Relaxed surfaces of Mg5Au2 (Ibam)

Miller indices refer to the conventional cell with roughly a = 6.9 Å, b = 13.5 Å, c = 6.0 Å. A slab's termination, or an adsorbate's site, needn't be the most stable one. Unless it was free, the lattice is the bulk crystal's, which may come from another functional.

A (130) slab with H added as an adsorbate (Au8HMg20), relaxed in RPBE with the first 14 atoms held:
29
Lattice="6.0313 0 0 3.0156 12.5731 0 0 0 21.216" pbc="T T F"
Mg 6.034 7.054 6.058
Mg 1.505 4.197 6.363
Mg 4.531 4.198 6.363
Au 3.017 6.477 6.476
Mg 3.015 9.168 6.914
Au 3.018 1.803 7.139
Mg 4.547 11.853 7.232
Mg 7.517 11.857 7.229
Au 6.033 9.385 7.639
Mg 6.033 1.948 7.833
Mg 4.527 7.036 8.794
Mg 7.536 7.039 8.794
Au 6.036 4.632 8.932
Mg 3.014 3.867 9.052
Mg 3.019 0.665 9.662
Au 3.026 12.463 9.757
Mg 4.522 10.05 9.922
Mg 7.544 10.06 9.928
Mg 6.04 2.56 10.856
Au 3.018 7.711 11.048
Mg 4.502 5.246 11.473
Mg 1.545 5.253 11.491
Au 3.015 2.723 11.599
Mg 6.027 7.9 11.77
Mg 1.509 0.303 12.342
Mg 4.528 0.308 12.343
Au 6.037 10.588 12.262
H 6.037 6.015 12.5
Mg 3.022 10.013 12.672

A (130) slab with H added as an adsorbate (Au8HMg20), relaxed in RPBE with the first 14 atoms held:
29
Lattice="6.0313 0 0 3.0156 12.5731 0 0 0 21.216" pbc="T T F"
Mg 6.034 7.054 6.058
Mg 1.505 4.197 6.363
Mg 4.531 4.198 6.363
Au 3.017 6.477 6.476
Mg 3.015 9.168 6.914
Au 3.018 1.803 7.139
Mg 4.547 11.853 7.232
Mg 7.517 11.857 7.229
Au 6.033 9.385 7.639
Mg 6.033 1.948 7.833
Mg 4.527 7.036 8.794
Mg 7.536 7.039 8.794
Au 6.036 4.632 8.932
Mg 3.014 3.867 9.052
Mg 3.026 0.656 9.685
Au 3.022 12.482 9.807
Mg 4.508 10.071 9.882
Mg 7.557 10.084 9.883
Mg 6.035 2.597 10.865
Au 3.014 7.773 11.066
Mg 1.531 5.277 11.477
Mg 4.506 5.274 11.475
Au 3.02 2.749 11.622
Mg 6.036 7.97 11.796
Au 6.038 10.668 12.156
Mg 1.506 0.381 12.386
Mg 4.532 0.388 12.397
Mg 3.016 10.185 12.589
H 3.022 12.135 13.422
